Relaxed structures: FrZnAs

In FrZnAs, one Zn atom in 12 was replaced by Ga, Ag or In. All runs used one cell of 36 atoms, in which the atoms and the lattice relaxed.

FrZnAs (P-6m2), relaxed in r2SCAN+rVV10:
{"group": "P-6m2", "cell": {"a": 4.236, "c": 5.98}, "sites": [["As", "1f", "2/3", "1/3", 0.5], ["Fr", "1a", 0, 0, 0], ["Zn", "1d", "1/3", "2/3", 0.5]]}

Ga substituting for Zn in FrZnAs (P-6m2), 1 in 12, relaxed in r2SCAN:
{"group": "R32", "cell": {"a": 14.757, "c": 18.316}, "sites": [["As", "9d", 0, 0.1665, 0], ["As", "9d", 0, 0.6659, 0], ["As", "18f", 0.0005, 0.1674, 0.6665], ["Fr", "9e", 0, 0.3334, 0.5], ["Fr", "9e", 0, 0.8332, 0.5], ["Fr", "18f", 0.0006, 0.8329, 0.1678], ["Ga", "3a", 0, 0, 0], ["Zn", "6c", 0, 0, 0.3334], ["Zn", "9d", 0, 0.4992, 0], ["Zn", "18f", 0.0009, 0.5022, 0.3332]]}

Ga substituting for Zn in FrZnAs (P-6m2), 1 in 12, relaxed in PBEsol:
{"group": "R32", "cell": {"a": 14.669, "c": 17.892}, "sites": [["As", "9e", 0, 0.1669, 0.5], ["As", "9e", 0, 0.6657, 0.5], ["As", "18f", 0.0006, 0.1674, 0.1666], ["Fr", "9d", 0, 0.3333, 0], ["Fr", "9d", 0, "5/6", 0], ["Fr", "18f", 0.0006, 0.8327, 0.6678], ["Ga", "3b", 0, 0, 0.5], ["Zn", "6c", 0, 0, 0.1666], ["Zn", "9e", 0, 0.499, 0.5], ["Zn", "18f", 0.0009, 0.5023, 0.8332]]}

Ga substituting for Zn in FrZnAs (P-6m2), 1 in 12, relaxed in r2SCAN+rVV10:
{"group": "R32", "cell": {"a": 14.647, "c": 18.088}, "sites": [["As", "9d", 0, 0.1666, 0], ["As", "9d", 0, 0.666, 0], ["As", "18f", 0.0005, 0.1673, 0.6666], ["Fr", "9e", 0, 0.3333, 0.5], ["Fr", "9e", 0, 0.8331, 0.5], ["Fr", "18f", 0.0006, 0.8327, 0.1675], ["Ga", "3a", 0, 0, 0], ["Zn", "6c", 0, 0, 0.3333], ["Zn", "9d", 0, 0.4993, 0], ["Zn", "18f", 0.0008, 0.502, 0.3333]]}

Ga substituting for Zn in FrZnAs (P-6m2), 1 in 12, relaxed in HSE06:
{"group": "R32", "cell": {"a": 14.823, "c": 18.329}, "sites": [["As", "9e", 0, 0.1657, 0.5], ["As", "9e", 0, 0.6658, 0.5], ["As", "18f", 0.0007, 0.1675, 0.1665], ["Fr", "9d", 0, 0.3334, 0], ["Fr", "9d", 0, 0.8329, 0], ["Fr", "18f", 0.0004, 0.8331, 0.6672], ["Ga", "3b", 0, 0, 0.5], ["Zn", "6c", 0, 0, 0.1667], ["Zn", "9e", 0, 0.4992, 0.5], ["Zn", "18f", 0.0005, 0.502, 0.8332]]}

Ag substituting for Zn in FrZnAs (P-6m2), 1 in 12, relaxed in r2SCAN:
{"group": "R32", "cell": {"a": 14.803, "c": 18.178}, "sites": [["Ag", "3b", 0, 0, 0.5], ["As", "9e", 0, 0.1746, 0.5], ["As", "9e", 0, 0.6675, 0.5], ["As", "18f", 0.0025, 0.1665, 0.8325], ["Fr", "9d", 0, 0.3309, 0], ["Fr", "9d", 0, 0.833, 0], ["Fr", "18f", 0.0009, 0.8354, 0.3374], ["Zn", "6c", 0, 0, 0.1678], ["Zn", "9e", 0, 0.5015, 0.5], ["Zn", "18f", 0.0035, 0.5003, 0.8339]]}

Ag substituting for Zn in FrZnAs (P-6m2), 1 in 12, relaxed in PBEsol:
{"group": "R32", "cell": {"a": 14.702, "c": 17.761}, "sites": [["Ag", "3b", 0, 0, 0.5], ["As", "9e", 0, 0.1732, 0.5], ["As", "9e", 0, 0.6677, 0.5], ["As", "18f", 0.0024, 0.1666, 0.8326], ["Fr", "9d", 0, 0.3312, 0], ["Fr", "9d", 0, 0.8329, 0], ["Fr", "18f", 0.0009, 0.8353, 0.337], ["Zn", "6c", 0, 0, 0.1677], ["Zn", "9e", 0, 0.5016, 0.5], ["Zn", "18f", 0.0031, 0.5001, 0.8338]]}

Ag substituting for Zn in FrZnAs (P-6m2), 1 in 12, relaxed in r2SCAN+rVV10:
{"group": "R32", "cell": {"a": 14.713, "c": 17.958}, "sites": [["Ag", "3a", 0, 0, 0], ["As", "9d", 0, 0.1744, 0], ["As", "9d", 0, 0.6675, 0], ["As", "18f", 0.0024, 0.1665, 0.3325], ["Fr", "9e", 0, 0.3309, 0.5], ["Fr", "9e", 0, 0.833, 0.5], ["Fr", "18f", 0.0009, 0.8354, 0.8372], ["Zn", "6c", 0, 0, 0.3322], ["Zn", "9d", 0, 0.5014, 0], ["Zn", "18f", 0.0035, 0.5004, 0.3339]]}

Ag substituting for Zn in FrZnAs (P-6m2), 1 in 12, relaxed in HSE06:
{"group": "R32", "cell": {"a": 14.917, "c": 18.15}, "sites": [["Ag", "3a", 0, 0, 0], ["As", "9d", 0, 0.174, 0], ["As", "9d", 0, 0.6676, 0], ["As", "18f", 0.0024, 0.1665, 0.3326], ["Fr", "9e", 0, 0.3311, 0.5], ["Fr", "9e", 0, 0.8329, 0.5], ["Fr", "18f", 0.0009, 0.8354, 0.8375], ["Zn", "6c", 0, 0, 0.3322], ["Zn", "9d", 0, 0.5016, 0], ["Zn", "18f", 0.0033, 0.5001, 0.3338]]}

In substituting for Zn in FrZnAs (P-6m2), 1 in 12, relaxed in r2SCAN:
{"group": "R32", "cell": {"a": 14.849, "c": 18.328}, "sites": [["As", "9d", 0, 0.1764, 0], ["As", "9d", 0, 0.666, 0], ["As", "18f", 0.0011, 0.1663, 0.3329], ["Fr", "9e", 0, 0.3316, 0.5], ["Fr", "9e", 0, 0.8338, 0.5], ["Fr", "18f", 0.0003, 0.8309, 0.168], ["In", "3a", 0, 0, 0], ["Zn", "6c", 0, 0, 0.3327], ["Zn", "9d", 0, 0.4995, 0], ["Zn", "18f", 0.0049, 0.5041, 0.3334]]}

In substituting for Zn in FrZnAs (P-6m2), 1 in 12, relaxed in PBEsol:
{"group": "R32", "cell": {"a": 14.755, "c": 17.884}, "sites": [["As", "9d", 0, 0.1764, 0], ["As", "9d", 0, 0.6659, 0], ["As", "18f", 0.0011, 0.1664, 0.3329], ["Fr", "9e", 0, 0.3317, 0.5], ["Fr", "9e", 0, 0.8339, 0.5], ["Fr", "18f", 0.0003, 0.8315, 0.1675], ["In", "3a", 0, 0, 0], ["Zn", "6c", 0, 0, 0.3327], ["Zn", "9d", 0, 0.4995, 0], ["Zn", "18f", 0.005, 0.5043, 0.3334]]}

In substituting for Zn in FrZnAs (P-6m2), 1 in 12, relaxed in r2SCAN+rVV10:
{"group": "R32", "cell": {"a": 14.746, "c": 18.096}, "sites": [["As", "9d", 0, 0.1765, 0], ["As", "9d", 0, 0.6661, 0], ["As", "18f", 0.0012, 0.1663, 0.3329], ["Fr", "9e", 0, 0.3316, 0.5], ["Fr", "9e", 0, 0.8337, 0.5], ["Fr", "18f", 0.0003, 0.831, 0.1677], ["In", "3a", 0, 0, 0], ["Zn", "6c", 0, 0, 0.3326], ["Zn", "9d", 0, 0.4996, 0], ["Zn", "18f", 0.0048, 0.504, 0.3334]]}

In substituting for Zn in FrZnAs (P-6m2), 1 in 12, relaxed in HSE06:
{"group": "R32", "cell": {"a": 14.911, "c": 18.346}, "sites": [["As", "9e", 0, 0.1752, 0.5], ["As", "9e", 0, 0.666, 0.5], ["As", "18f", 0.0009, 0.1664, 0.8332], ["Fr", "9d", 0, 0.332, 0], ["Fr", "9d", 0, 0.8335, 0], ["Fr", "18f", 0.0003, 0.8312, 0.6679], ["In", "3b", 0, 0, 0.5], ["Zn", "6c", 0, 0, 0.1673], ["Zn", "9e", 0, 0.4995, 0.5], ["Zn", "18f", 0.0044, 0.5039, 0.8333]]}
